Relaxed crystal structures

Ta4Al5 (I4/mmm), relaxed in r2SCAN:
{"group": "I4/mmm", "cell": {"a": 8.819, "c": 3.778}, "sites": [["Ta", "8i", 0.3196, 0, 0], ["Al", "2a", 0, 0, 0], ["Al", "8h", 0.3295, 0.3295, 0]]}

Sc5Mg4 (I4/mmm), relaxed in r2SCAN:
{"group": "I4/mmm", "cell": {"a": 9.601, "c": 4.67}, "sites": [["Sc", "2a", 0, 0, 0], ["Sc", "8h", 0.3352, 0.3352, 0], ["Mg", "8i", 0.3367, 0, 0]]}

Sc4Mg5 (I4/mmm), relaxed in r2SCAN:
{"group": "I4/mmm", "cell": {"a": 9.491, "c": 4.707}, "sites": [["Sc", "8i", 0.3328, 0, 0], ["Mg", "2a", 0, 0, 0], ["Mg", "8h", 0.3352, 0.3352, 0]]}

Ta4Ir5 (I4/mmm), relaxed in r2SCAN:
{"group": "I4/mmm", "cell": {"a": 8.499, "c": 3.929}, "sites": [["Ta", "8i", 0.3146, 0, 0], ["Ir", "2a", 0, 0, 0], ["Ir", "8h", 0.3351, 0.3351, 0]]}

Ta4Ir5 (Immm), relaxed in r2SCAN:
{"group": "Immm", "cell": {"a": 8.68, "b": 8.332, "c": 3.931}, "sites": [["Ta", "4e", 0.3074, 0, 0], ["Ta", "4g", 0, 0.3231, 0], ["Ir", "2a", 0, 0, 0], ["Ir", "8n", 0.3416, 0.329, 0]]}
